Relaxed structures from a DFT study of vanadium (V, which isn't a vacancy) on La's site in La2O3 (P-3m1)

They can include metastable forms and reference structures, such as a clean host or a free molecule. Learned potentials proposed many of the starting structures, and made any amorphous part.

A periodic cell (La47O72V, charge +2), relaxed in HSE06:
120
Lattice="0 13.5758 0 11.757 -6.7879 0 0 -6.7879 -12.2783" pbc="T T T"
V 1.96 -5.655 -11.562
O 5.923 -7.95 -11.447
O 9.818 -7.929 -11.374
O 7.828 -4.549 -11.373
O 11.748 -4.499 -11.37
O 9.755 -1.162 -11.447
O 1.96 -1.073 -11.445
O 5.86 -1.141 -11.374
O 7.85 2.239 -11.373
O 3.929 2.289 -11.37
O 1.96 -7.316 -11.209
O 0.516 -4.819 -11.24
O 3.405 -4.818 -11.241
La 7.856 -9.071 -10.755
La 7.821 -2.283 -10.755
La 5.871 -5.728 -10.667
La 9.799 -5.66 -10.729
La 0.069 -2.238 -10.674
La 3.852 -2.238 -10.674
La 11.703 -2.217 -10.674
La 5.878 1.128 -10.729
La 9.807 1.06 -10.666
La 1.96 1.162 -10.743
La 3.974 4.571 -10.674
O 9.959 -10.294 -9.316
O 5.718 -3.505 -9.317
O 0 -0.065 -9.253
O 3.921 -0.065 -9.253
O 1.96 3.607 -9.336
O 7.776 -6.77 -9.242
O 9.851 -3.359 -9.249
O 7.902 0.018 -9.242
O 5.827 3.429 -9.249
O 4.25 -6.95 -9.121
O 1.96 -3.016 -9.147
O 11.427 -0.162 -9.121
La 1.96 5.674 -7.757
La 9.82 -7.92 -7.707
La 3.919 -4.55 -7.737
La 7.812 -4.546 -7.68
La 11.724 -4.493 -7.699
La 1.96 -1.138 -7.688
La 5.858 -1.132 -7.707
La 9.782 -1.126 -7.672
La 7.865 2.242 -7.68
La 3.954 2.295 -7.699
La 5.895 5.662 -7.672
La 0.002 9.026 -7.737
O 9.785 -5.656 -7.073
O 7.773 -2.303 -7.063
O 5.893 1.132 -7.073
O 1.96 1.212 -7.102
O 7.904 4.485 -7.063
O 1.96 7.921 -7.106
O 11.724 -9.076 -7.019
O 5.885 -5.627 -6.974
O 3.954 -2.288 -7.019
O 9.792 1.16 -6.974
O 0.02 4.516 -7.017
O 3.901 4.516 -7.018
O 9.791 -7.912 -5.277
O 11.738 -4.526 -5.256
O 5.886 -1.124 -5.277
O 3.94 2.262 -5.256
O 1.96 5.681 -5.289
O 3.901 -4.554 -5.241
O 7.836 -4.518 -5.222
O 1.96 -1.121 -5.21
O 9.765 -1.138 -5.191
O 7.842 2.27 -5.222
O 5.913 5.65 -5.191
O 0.019 9.021 -5.241
La 1.96 1.157 -4.68
La 11.73 -9.078 -4.639
La 5.869 -5.651 -4.569
La 9.776 -5.673 -4.619
La 3.948 -2.29 -4.639
La 7.805 -2.264 -4.588
La 5.902 1.115 -4.619
La 9.808 1.137 -4.569
La 7.872 4.524 -4.588
La 0.013 4.555 -4.632
La 3.908 4.556 -4.632
La 1.96 7.9 -4.604
O 11.752 -6.762 -3.058
O 5.823 -3.349 -3.063
O 3.926 0.026 -3.058
O 1.96 3.374 -3.097
O 9.855 3.438 -3.063
O 9.866 -3.457 -3.018
O 7.745 0.023 -3.02
O 5.812 3.331 -3.019
O 0.028 6.726 -3.034
O 3.893 6.727 -3.034
O 7.932 6.811 -3.02
O 1.96 10.252 -3.033
La 11.677 -4.485 -1.765
La 1.96 -1.222 -1.803
La 4.001 2.303 -1.765
La 7.869 -4.556 -1.515
La 5.869 -1.12 -1.549
La 9.827 -1.146 -1.519
La 7.809 2.232 -1.515
La 11.755 2.293 -1.515
La 5.851 5.642 -1.519
La 1.96 5.659 -1.548
La 9.809 5.667 -1.548
La 3.923 9.081 -1.515
O 1.96 1.122 -1.004
O 7.858 -2.281 -0.914
O 9.802 1.127 -0.896
O 7.819 4.507 -0.914
O 1.96 7.949 -0.898
O 5.876 7.915 -0.896
O 9.897 -5.605 -0.808
O 3.815 -2.202 -0.825
O 5.781 1.184 -0.808
O 0.006 4.419 -0.824
O 3.915 4.419 -0.824
O 0.105 11.374 -0.825

A periodic cell (La47O72V, charge +1, net moment 1 μB), relaxed in HSE06:
120
Lattice="0 13.5758 0 11.757 -6.7879 0 0 -6.7879 -12.2783" pbc="T T T"
V 1.991 -5.67 -11.492
O 5.914 -7.939 -11.436
O 9.827 -7.943 -11.371
O 0.393 -4.748 -11.367
O 7.824 -4.546 -11.367
O 11.753 -4.501 -11.372
O 9.766 -1.15 -11.436
O 1.957 -1.089 -11.437
O 5.861 -1.141 -11.372
O 7.869 2.241 -11.367
O 3.926 2.292 -11.367
O 3.477 -4.739 -11.325
O 1.929 6.157 -11.317
La 7.853 -9.066 -10.747
La 5.847 -5.708 -10.683
La 9.803 -5.667 -10.728
La 0.074 -2.306 -10.712
La 3.858 -2.257 -10.694
La 7.829 -2.275 -10.745
La 11.726 -2.212 -10.693
La 5.885 1.131 -10.728
La 9.87 1.088 -10.704
La 1.96 1.152 -10.739
La 3.948 4.584 -10.689
O 9.948 -10.281 -9.295
O 5.727 -3.491 -9.309
O 1.957 3.593 -9.325
O 7.79 -6.773 -9.234
O 9.84 -3.367 -9.239
O 0 -0.026 -9.221
O 3.916 -0.046 -9.248
O 7.876 0.002 -9.212
O 5.838 3.426 -9.243
O 4.212 -6.937 -9.132
O 1.957 -3.055 -9.131
O 11.467 -0.153 -9.112
La 9.824 -7.918 -7.705
La 7.819 -4.55 -7.681
La 3.913 -4.534 -7.734
La 11.726 -4.503 -7.698
La 1.957 -1.132 -7.697
La 5.866 -1.127 -7.704
La 9.788 -1.124 -7.68
La 7.865 2.237 -7.69
La 3.95 2.293 -7.7
La 1.95 5.675 -7.745
La 5.887 5.662 -7.683
La 0.007 9.038 -7.733
O 9.785 -5.656 -7.055
O 7.783 -2.306 -7.058
O 5.888 1.136 -7.066
O 1.964 1.212 -7.087
O 7.896 4.489 -7.066
O 1.961 7.924 -7.095
O 11.728 -9.066 -7.012
O 5.88 -5.629 -6.987
O 3.951 -2.276 -7.018
O 9.797 1.16 -6.981
O 0.017 4.512 -7.008
O 3.897 4.518 -7.018
O 9.789 -7.912 -5.265
O 11.742 -4.53 -5.251
O 5.893 -1.123 -5.272
O 3.937 2.263 -5.258
O 1.956 5.683 -5.277
O 3.904 -4.541 -5.246
O 7.835 -4.526 -5.223
O 1.961 -1.113 -5.228
O 9.771 -1.134 -5.198
O 7.841 2.265 -5.232
O 5.904 5.652 -5.209
O 0.018 9.034 -5.243
La 1.963 1.156 -4.659
La 11.742 -9.063 -4.623
La 5.865 -5.652 -4.577
La 9.785 -5.667 -4.598
La 3.939 -2.272 -4.626
La 7.816 -2.269 -4.59
La 5.893 1.12 -4.607
La 9.81 1.141 -4.576
La 0.009 4.542 -4.614
La 3.905 4.547 -4.623
La 7.861 4.521 -4.597
La 1.961 7.912 -4.603
O 11.746 -6.785 -3.067
O 5.834 -3.356 -3.058
O 3.948 0.01 -3.079
O 1.973 3.397 -3.107
O 9.834 3.422 -3.06
O 9.837 -3.439 -3.03
O 7.763 0.02 -3.018
O 5.831 3.344 -3.028
O 0.023 6.76 -3.04
O 3.903 6.753 -3.045
O 7.895 6.794 -3.025
O 1.964 10.246 -3.04
La 11.719 -4.509 -1.671
La 1.953 -1.18 -1.719
La 3.968 2.295 -1.703
La 5.872 -1.12 -1.55
La 1.963 5.668 -1.556
La 9.799 5.657 -1.554
La 7.865 -4.547 -1.523
La 9.818 -1.145 -1.528
La 7.812 2.237 -1.519
La 11.755 2.284 -1.524
La 5.863 5.649 -1.528
La 3.923 9.084 -1.52
O 1.976 1.125 -1.038
O 7.853 -2.276 -0.901
O 9.8 1.125 -0.888
O 0.008 4.46 -0.864
O 7.822 4.508 -0.899
O 1.964 7.947 -0.894
O 5.877 7.921 -0.888
O 9.862 -5.628 -0.847
O 3.84 -2.212 -0.835
O 5.8 1.175 -0.822
O 3.919 4.457 -0.847
O 0.072 11.352 -0.845

A periodic cell (La47O72V, net moment 2 μB), relaxed in HSE06:
120
Lattice="0 13.5758 0 11.757 -6.7879 0 0 -6.7879 -12.2783" pbc="T T T"
O 5.9 -7.932 -11.426
O 9.823 -7.937 -11.372
V 1.961 -5.651 -11.412
O 0.314 -4.701 -11.37
O 3.608 -4.701 -11.37
O 7.813 -4.545 -11.367
O 1.961 -1.101 -11.432
O 5.855 -1.15 -11.372
O 9.778 -1.144 -11.426
O 7.865 2.243 -11.367
O 0.001 2.298 -11.373
O 3.921 2.298 -11.372
O 1.961 6.024 -11.373
La 7.847 -9.06 -10.738
La 5.807 -5.686 -10.713
La 9.802 -5.658 -10.727
La 0.064 -2.306 -10.719
La 3.857 -2.307 -10.72
La 7.832 -2.272 -10.738
La 1.961 1.148 -10.736
La 5.876 1.13 -10.727
La 9.872 1.102 -10.713
La 0.015 4.604 -10.72
La 3.907 4.603 -10.72
O 9.923 -10.257 -9.283
O 5.756 -3.47 -9.282
O 1.961 3.549 -9.297
O 7.824 -6.795 -9.208
O 9.809 -3.387 -9.215
O 0.008 -0.005 -9.222
O 3.913 -0.005 -9.222
O 7.854 -0.007 -9.208
O 5.869 3.401 -9.214
O 4.182 -6.931 -9.118
O 1.961 -3.079 -9.131
O 11.497 -0.143 -9.118
La 9.812 -7.918 -7.701
La 3.916 -4.53 -7.736
La 7.829 -4.549 -7.692
La 11.735 -4.503 -7.7
La 1.961 -1.13 -7.698
La 5.867 -1.13 -7.701
La 9.796 -1.128 -7.691
La 7.849 2.239 -7.692
La 3.944 2.285 -7.7
La 1.961 5.68 -7.747
La 5.882 5.659 -7.69
La 0.006 9.045 -7.736
O 7.792 -2.301 -7.052
O 1.961 1.202 -7.062
O 7.886 4.487 -7.052
O 1.961 7.933 -7.095
O 11.733 -9.059 -7.013
O 9.796 -5.658 -7.045
O 5.882 -5.631 -6.998
O 3.945 -2.271 -7.013
O 5.882 1.129 -7.045
O 9.797 1.157 -6.998
O 0.023 4.514 -7.013
O 3.899 4.514 -7.013
O 9.784 -7.918 -5.261
O 3.91 -4.536 -5.254
O 5.895 -1.13 -5.261
O 1.961 5.694 -5.282
O 0.012 9.04 -5.254
O 7.84 -4.532 -5.233
O 11.747 -4.526 -5.245
O 1.961 -1.112 -5.228
O 9.782 -1.132 -5.218
O 3.932 2.262 -5.244
O 7.839 2.256 -5.233
O 5.897 5.655 -5.218
La 11.746 -9.054 -4.612
La 5.87 -5.651 -4.587
La 9.794 -5.669 -4.594
La 3.933 -2.266 -4.612
La 7.831 -2.275 -4.596
La 5.884 1.119 -4.594
La 9.809 1.137 -4.587
La 1.961 1.153 -4.636
La 0.019 4.543 -4.612
La 3.902 4.543 -4.612
La 7.848 4.513 -4.596
La 1.961 7.928 -4.606
O 11.711 -6.796 -3.09
O 5.858 -3.378 -3.06
O 3.967 -0.008 -3.089
O 1.96 3.442 -3.125
O 9.821 3.41 -3.061
O 1.961 10.206 -3.06
O 9.813 -3.42 -3.042
O 7.799 0.005 -3.025
O 5.866 3.367 -3.041
O 0.017 6.772 -3.048
O 3.904 6.772 -3.047
O 7.879 6.793 -3.025
La 1.961 -1.145 -1.65
La 11.735 -4.514 -1.641
La 5.882 -1.129 -1.557
La 3.944 2.274 -1.641
La 1.961 5.669 -1.56
La 9.796 5.659 -1.557
La 7.858 -4.543 -1.527
La 9.811 -1.141 -1.533
La 7.821 2.245 -1.527
La 5.867 5.647 -1.533
La 0 9.071 -1.531
La 3.921 9.071 -1.531
O 1.961 1.138 -1.094
O 9.848 -5.632 -0.857
O 7.852 -2.276 -0.89
O 3.872 -2.231 -0.871
O 9.802 1.13 -0.883
O 5.831 1.155 -0.857
O 0.005 4.477 -0.873
O 3.916 4.477 -0.873
O 7.827 4.512 -0.89
O 1.961 7.942 -0.889
O 5.877 7.917 -0.883
O 0.049 11.345 -0.871

A periodic cell (La47O72V, charge +2), relaxed in DD-r2SCAN (22.5% exact exchange):
120
Lattice="0 13.59 0 11.7693 -6.795 0 0 -6.795 -12.2225" pbc="T T T"
V 1.961 -5.661 -11.498
O 5.922 -7.953 -11.382
O 9.769 -1.158 -11.382
O 1.961 -1.082 -11.378
O 9.83 -7.936 -11.309
O 7.832 -4.554 -11.309
O 11.758 -4.501 -11.305
O 5.861 -1.141 -11.309
O 7.86 2.241 -11.309
O 3.933 2.294 -11.305
O 1.961 -7.321 -11.154
O 0.517 -4.825 -11.183
O 3.405 -4.825 -11.183
La 7.863 -9.078 -10.687
La 9.807 -5.665 -10.665
La 7.829 -2.283 -10.687
La 5.884 1.131 -10.665
La 1.961 1.162 -10.674
La 5.872 -5.729 -10.612
La 0.065 -2.244 -10.617
La 3.857 -2.244 -10.617
La 11.719 -2.217 -10.618
La 9.819 1.066 -10.612
La 3.972 4.578 -10.618
O 9.957 -10.293 -9.268
O 5.734 -3.498 -9.268
O 1.961 3.594 -9.284
O 7.784 -6.783 -9.193
O 9.851 -3.358 -9.199
O 0.007 -0.058 -9.202
O 3.915 -0.058 -9.202
O 7.907 0.012 -9.193
O 5.84 3.437 -9.199
O 4.228 -6.946 -9.066
O 1.961 -3.048 -9.086
O 11.463 -0.151 -9.066
La 9.826 -7.929 -7.673
La 3.912 -4.556 -7.704
La 11.738 -4.497 -7.666
La 5.865 -1.134 -7.673
La 3.953 2.298 -7.666
La 1.961 5.691 -7.724
La 0.009 9.034 -7.704
La 7.818 -4.547 -7.648
La 1.961 -1.139 -7.646
La 9.792 -1.126 -7.632
La 7.873 2.248 -7.648
La 5.899 5.669 -7.632
O 1.961 1.211 -7.061
O 1.961 7.932 -7.053
O 11.734 -9.082 -6.985
O 9.795 -5.661 -7.042
O 3.957 -2.287 -6.985
O 7.784 -2.302 -7.026
O 5.896 1.134 -7.042
O 0.02 4.52 -6.985
O 3.902 4.52 -6.985
O 7.908 4.493 -7.026
O 5.89 -5.631 -6.944
O 9.801 1.164 -6.944
O 1.961 5.689 -5.251
O 9.798 -7.92 -5.24
O 3.906 -4.556 -5.206
O 7.843 -4.523 -5.19
O 11.748 -4.529 -5.217
O 1.961 -1.125 -5.17
O 5.893 -1.125 -5.24
O 9.777 -1.136 -5.159
O 3.943 2.266 -5.217
O 7.848 2.272 -5.19
O 5.914 5.659 -5.159
O 0.015 9.034 -5.206
La 11.738 -9.087 -4.607
La 9.784 -5.678 -4.591
La 3.953 -2.292 -4.607
La 7.818 -2.267 -4.552
La 5.907 1.117 -4.591
La 1.961 1.157 -4.644
La 7.873 4.528 -4.552
La 0.013 4.562 -4.601
La 3.909 4.562 -4.601
La 1.961 7.916 -4.565
La 5.875 -5.655 -4.537
La 9.816 1.14 -4.537
O 1.961 3.38 -3.071
O 11.764 -6.77 -3.037
O 5.836 -3.356 -3.035
O 9.863 -3.45 -3.002
O 3.927 0.025 -3.037
O 7.764 0.02 -2.998
O 5.828 3.345 -3.002
O 9.855 3.439 -3.035
O 0.023 6.742 -3.008
O 3.898 6.742 -3.008
O 7.927 6.815 -2.998
O 1.961 10.248 -3.013
La 11.689 -4.489 -1.755
La 1.961 -1.221 -1.791
La 4.002 2.306 -1.755
La 7.87 -4.555 -1.509
La 5.873 -1.121 -1.539
La 9.831 -1.143 -1.513
La 7.821 2.24 -1.509
La 11.767 2.291 -1.507
La 1.961 5.664 -1.537
La 5.86 5.652 -1.513
La 9.818 5.673 -1.539
La 3.924 9.086 -1.507
O 1.961 1.125 -0.991
O 7.862 -2.279 -0.902
O 9.81 1.13 -0.886
O 7.829 4.516 -0.902
O 5.881 7.925 -0.886
O 1.961 7.953 -0.885
O 9.907 -5.607 -0.803
O 3.817 -2.203 -0.818
O 5.784 1.188 -0.803
O 0.003 4.422 -0.817
O 3.919 4.422 -0.817
O 0.105 11.387 -0.818

A periodic cell (La47O72V, charge +1, net moment 1 μB), relaxed in DD-r2SCAN (22.5% exact exchange):
120
Lattice="0 13.59 0 11.7693 -6.795 0 0 -6.795 -12.2225" pbc="T T T"
O 5.911 -7.943 -11.376
V 1.992 -5.678 -11.422
O 1.957 -1.097 -11.376
O 9.78 -1.148 -11.378
O 9.836 -7.95 -11.313
O 0.396 -4.755 -11.303
O 3.478 -4.746 -11.265
O 7.828 -4.551 -11.309
O 11.762 -4.504 -11.313
O 5.863 -1.141 -11.314
O 7.876 2.244 -11.31
O 3.929 2.296 -11.307
O 1.931 6.165 -11.257
La 7.858 -9.073 -10.686
La 9.809 -5.672 -10.672
La 0.069 -2.307 -10.658
La 7.835 -2.275 -10.684
La 5.89 1.133 -10.671
La 9.877 1.092 -10.651
La 1.96 1.151 -10.677
La 5.849 -5.709 -10.633
La 3.862 -2.264 -10.642
La 11.739 -2.213 -10.641
La 3.946 4.588 -10.637
O 9.94 -10.28 -9.25
O 5.745 -3.484 -9.264
O 1.957 3.577 -9.276
O 7.796 -6.785 -9.192
O 9.842 -3.366 -9.196
O 0.004 -0.029 -9.181
O 3.912 -0.043 -9.201
O 7.886 0 -9.174
O 5.848 3.434 -9.199
O 4.188 -6.932 -9.082
O 1.958 -3.086 -9.077
O 11.5 -0.143 -9.063
La 9.83 -7.928 -7.676
La 7.824 -4.551 -7.655
La 3.906 -4.543 -7.707
La 11.74 -4.505 -7.67
La 1.957 -1.135 -7.661
La 5.87 -1.131 -7.675
La 7.872 2.244 -7.663
La 3.948 2.295 -7.672
La 1.951 5.69 -7.717
La 0.012 9.044 -7.706
La 9.797 -1.124 -7.645
La 5.89 5.669 -7.648
O 1.963 1.208 -7.054
O 11.737 -9.075 -6.983
O 9.795 -5.661 -7.031
O 5.885 -5.633 -6.962
O 3.953 -2.278 -6.989
O 7.792 -2.305 -7.026
O 5.891 1.137 -7.041
O 9.805 1.162 -6.955
O 0.015 4.517 -6.98
O 3.899 4.522 -6.99
O 7.898 4.497 -7.033
O 1.96 7.932 -7.049
O 9.797 -7.919 -5.234
O 3.907 -4.545 -5.217
O 7.842 -4.53 -5.197
O 11.752 -4.534 -5.221
O 1.96 -1.117 -5.194
O 5.897 -1.124 -5.241
O 9.782 -1.133 -5.171
O 3.939 2.266 -5.226
O 7.847 2.268 -5.205
O 1.957 5.689 -5.243
O 5.904 5.66 -5.182
O 0.014 9.045 -5.213
La 11.75 -9.074 -4.596
La 5.87 -5.656 -4.551
La 9.793 -5.671 -4.575
La 3.942 -2.277 -4.599
La 7.826 -2.271 -4.56
La 5.898 1.123 -4.585
La 1.962 1.155 -4.629
La 0.007 4.547 -4.587
La 7.863 4.526 -4.567
La 3.907 4.552 -4.596
La 1.96 7.924 -4.57
La 9.817 1.143 -4.549
O 11.761 -6.789 -3.05
O 3.944 0.01 -3.06
O 1.97 3.396 -3.084
O 5.844 -3.362 -3.039
O 9.837 -3.434 -3.019
O 7.778 0.018 -3.005
O 5.844 3.357 -3.018
O 9.836 3.424 -3.041
O 0.018 6.77 -3.02
O 3.907 6.765 -3.024
O 7.894 6.801 -3.011
O 1.963 10.243 -3.026
La 11.733 -4.515 -1.665
La 1.954 -1.177 -1.714
La 3.965 2.295 -1.697
La 1.962 5.672 -1.55
La 9.808 5.664 -1.55
La 7.867 -4.547 -1.521
La 5.876 -1.121 -1.546
La 9.824 -1.144 -1.527
La 7.821 2.244 -1.518
La 11.766 2.284 -1.521
La 5.869 5.657 -1.527
La 3.923 9.088 -1.517
O 1.976 1.125 -1.022
O 7.855 -2.275 -0.897
O 9.807 1.128 -0.885
O 0.005 4.463 -0.861
O 7.831 4.517 -0.895
O 5.882 7.93 -0.884
O 1.963 7.951 -0.887
O 9.87 -5.631 -0.847
O 3.84 -2.214 -0.834
O 5.803 1.178 -0.823
O 3.922 4.459 -0.845
O 0.071 11.365 -0.844

A periodic cell (La47O72V, net moment 2 μB), relaxed in DD-r2SCAN (22.5% exact exchange):
120
Lattice="0 13.59 0 11.7693 -6.795 0 0 -6.795 -12.2225" pbc="T T T"
O 5.899 -7.937 -11.369
O 1.961 -1.11 -11.372
O 9.792 -1.142 -11.369
O 9.832 -7.944 -11.317
V 1.961 -5.658 -11.334
O 0.313 -4.707 -11.306
O 3.609 -4.707 -11.306
O 7.82 -4.548 -11.313
O 11.768 -4.496 -11.316
O 5.86 -1.149 -11.317
O 7.871 2.246 -11.313
O 3.924 2.299 -11.315
O 1.961 6.03 -11.308
La 7.852 -9.067 -10.681
La 5.814 -5.689 -10.661
La 9.809 -5.663 -10.673
La 0.058 -2.309 -10.667
La 3.864 -2.309 -10.667
La 7.84 -2.272 -10.681
La 1.961 1.146 -10.677
La 5.882 1.131 -10.673
La 9.877 1.106 -10.661
La 0.013 4.605 -10.667
La 3.909 4.605 -10.667
O 9.914 -10.257 -9.239
O 7.824 -6.801 -9.173
O 5.777 -3.462 -9.239
O 9.818 -3.382 -9.178
O 0.01 -0.012 -9.182
O 3.912 -0.012 -9.182
O 7.867 -0.006 -9.173
O 5.873 3.413 -9.178
O 1.961 3.531 -9.248
O 4.161 -6.926 -9.069
O 1.961 -3.113 -9.077
O 11.53 -0.131 -9.069
La 9.821 -7.929 -7.674
La 3.909 -4.54 -7.712
La 7.833 -4.55 -7.666
La 11.75 -4.507 -7.673
La 1.961 -1.134 -7.664
La 5.87 -1.134 -7.674
La 9.806 -1.128 -7.658
La 7.859 2.245 -7.666
La 3.942 2.288 -7.673
La 1.961 5.693 -7.721
La 5.885 5.667 -7.658
La 0.013 9.05 -7.712
O 1.961 7.939 -7.051
O 11.743 -9.069 -6.987
O 9.805 -5.663 -7.024
O 5.887 -5.636 -6.974
O 3.948 -2.274 -6.987
O 7.802 -2.299 -7.024
O 5.887 1.132 -7.024
O 1.961 1.197 -7.032
O 9.805 1.159 -6.974
O 0.021 4.519 -6.987
O 3.901 4.519 -6.987
O 7.89 4.496 -7.024
O 9.794 -7.924 -5.232
O 3.913 -4.541 -5.226
O 7.846 -4.535 -5.209
O 11.758 -4.531 -5.217
O 1.961 -1.117 -5.199
O 5.898 -1.129 -5.232
O 9.793 -1.132 -5.192
O 3.933 2.264 -5.217
O 7.845 2.26 -5.209
O 1.961 5.696 -5.25
O 5.899 5.663 -5.192
O 0.009 9.049 -5.226
La 11.756 -9.067 -4.586
La 5.875 -5.655 -4.562
La 9.802 -5.672 -4.573
La 3.936 -2.272 -4.586
La 7.839 -2.275 -4.569
La 5.89 1.123 -4.573
La 9.817 1.14 -4.562
La 1.961 1.151 -4.606
La 0.016 4.546 -4.587
La 3.906 4.546 -4.587
La 7.852 4.52 -4.569
La 1.961 7.936 -4.576
O 11.731 -6.8 -3.072
O 3.961 -0.005 -3.072
O 1.961 3.436 -3.101
O 5.865 -3.382 -3.046
O 9.816 -3.417 -3.034
O 7.81 0.005 -3.016
O 5.875 3.378 -3.034
O 9.826 3.413 -3.046
O 0.013 6.78 -3.031
O 3.909 6.78 -3.031
O 7.881 6.8 -3.016
O 1.961 10.208 -3.046
La 11.751 -4.522 -1.635
La 1.961 -1.141 -1.644
La 5.885 -1.129 -1.555
La 3.94 2.273 -1.635
La 1.961 5.672 -1.556
La 9.807 5.666 -1.555
La 7.862 -4.544 -1.528
La 9.819 -1.141 -1.534
La 7.829 2.251 -1.528
La 5.873 5.654 -1.534
La 0 9.078 -1.529
La 3.922 9.078 -1.529
O 1.961 1.138 -1.076
O 9.856 -5.636 -0.859
O 7.855 -2.275 -0.891
O 3.874 -2.234 -0.871
O 9.809 1.132 -0.883
O 5.835 1.159 -0.859
O 0.002 4.48 -0.872
O 3.92 4.48 -0.872
O 7.836 4.52 -0.891
O 1.961 7.945 -0.886
O 5.882 7.927 -0.883
O 0.049 11.356 -0.871

A periodic cell (La47O72V, charge +2), relaxed in r2SCAN:
120
Lattice="0 13.632 0 11.8057 -6.816 0 0 -6.816 -12.2535" pbc="T T T"
V 1.967 -5.678 -11.525
O 5.938 -7.977 -11.41
O 9.802 -1.16 -11.41
O 1.967 -1.087 -11.406
O 9.859 -7.961 -11.338
O 7.857 -4.567 -11.338
O 11.795 -4.515 -11.334
O 5.88 -1.145 -11.338
O 7.883 2.249 -11.338
O 3.945 2.301 -11.334
O 0.507 -4.833 -11.208
O 3.427 -4.833 -11.208
O 1.967 6.275 -11.178
La 7.886 -9.105 -10.712
La 9.838 -5.682 -10.691
La 7.854 -2.289 -10.712
La 5.902 1.134 -10.691
La 1.967 1.165 -10.699
La 5.891 -5.745 -10.638
La 0.063 -2.251 -10.644
La 3.871 -2.251 -10.644
La 11.757 -2.226 -10.644
La 9.849 1.071 -10.638
La 3.983 4.59 -10.644
O 9.985 -10.324 -9.29
O 5.755 -3.508 -9.29
O 1.967 3.602 -9.307
O 7.807 -6.804 -9.217
O 9.882 -3.368 -9.223
O 0.007 -0.059 -9.226
O 3.927 -0.059 -9.226
O 7.933 0.013 -9.217
O 5.858 3.448 -9.223
O 4.241 -6.966 -9.087
O 1.967 -3.058 -9.108
O 11.499 -0.15 -9.087
La 9.856 -7.954 -7.695
La 3.925 -4.57 -7.727
La 7.843 -4.561 -7.669
La 11.775 -4.512 -7.687
La 1.967 -1.143 -7.667
La 5.884 -1.138 -7.695
La 9.823 -1.129 -7.653
La 3.965 2.304 -7.687
La 7.897 2.255 -7.669
La 1.967 5.709 -7.747
La 5.917 5.687 -7.653
La 0.009 9.062 -7.727
O 9.826 -5.679 -7.06
O 5.914 1.137 -7.06
O 1.967 1.214 -7.077
O 1.967 7.956 -7.074
O 11.77 -9.111 -7.003
O 5.908 -5.648 -6.961
O 3.97 -2.294 -7.003
O 7.808 -2.309 -7.042
O 9.832 1.168 -6.961
O 0.021 4.534 -7.003
O 3.914 4.534 -7.003
O 7.932 4.507 -7.042
O 9.828 -7.944 -5.254
O 5.912 -1.128 -5.254
O 1.967 5.708 -5.266
O 3.918 -4.57 -5.22
O 7.868 -4.537 -5.203
O 11.785 -4.543 -5.23
O 1.967 -1.128 -5.181
O 9.808 -1.139 -5.171
O 3.955 2.273 -5.23
O 7.872 2.279 -5.203
O 5.932 5.677 -5.171
O 0.016 9.062 -5.22
La 1.967 1.161 -4.653
La 11.774 -9.116 -4.617
La 9.814 -5.695 -4.601
La 3.966 -2.3 -4.617
La 7.842 -2.274 -4.562
La 5.926 1.121 -4.601
La 7.898 4.542 -4.562
La 0.014 4.577 -4.611
La 3.92 4.577 -4.611
La 1.967 7.939 -4.575
La 5.892 -5.671 -4.547
La 9.847 1.145 -4.547
O 1.967 3.395 -3.08
O 11.796 -6.792 -3.043
O 9.892 -3.461 -3.008
O 5.854 -3.367 -3.046
O 3.943 0.024 -3.043
O 7.787 0.02 -3.006
O 5.847 3.355 -3.008
O 9.886 3.449 -3.045
O 0.026 6.764 -3.017
O 3.908 6.764 -3.017
O 7.953 6.836 -3.006
O 1.967 10.278 -3.019
La 11.724 -4.502 -1.758
La 1.967 -1.226 -1.795
La 4.015 2.314 -1.758
La 7.895 -4.569 -1.515
La 5.89 -1.124 -1.546
La 9.86 -1.147 -1.52
La 7.845 2.247 -1.515
La 11.804 2.297 -1.513
La 1.967 5.681 -1.544
La 5.88 5.669 -1.52
La 9.849 5.692 -1.546
La 3.935 9.113 -1.513
O 1.967 1.128 -1.002
O 7.885 -2.286 -0.904
O 9.841 1.134 -0.889
O 7.855 4.53 -0.904
O 5.899 7.95 -0.889
O 1.967 7.978 -0.886
O 9.935 -5.625 -0.806
O 3.829 -2.211 -0.822
O 5.804 1.191 -0.806
O 0.002 4.438 -0.82
O 3.932 4.438 -0.82
O 0.105 11.421 -0.822
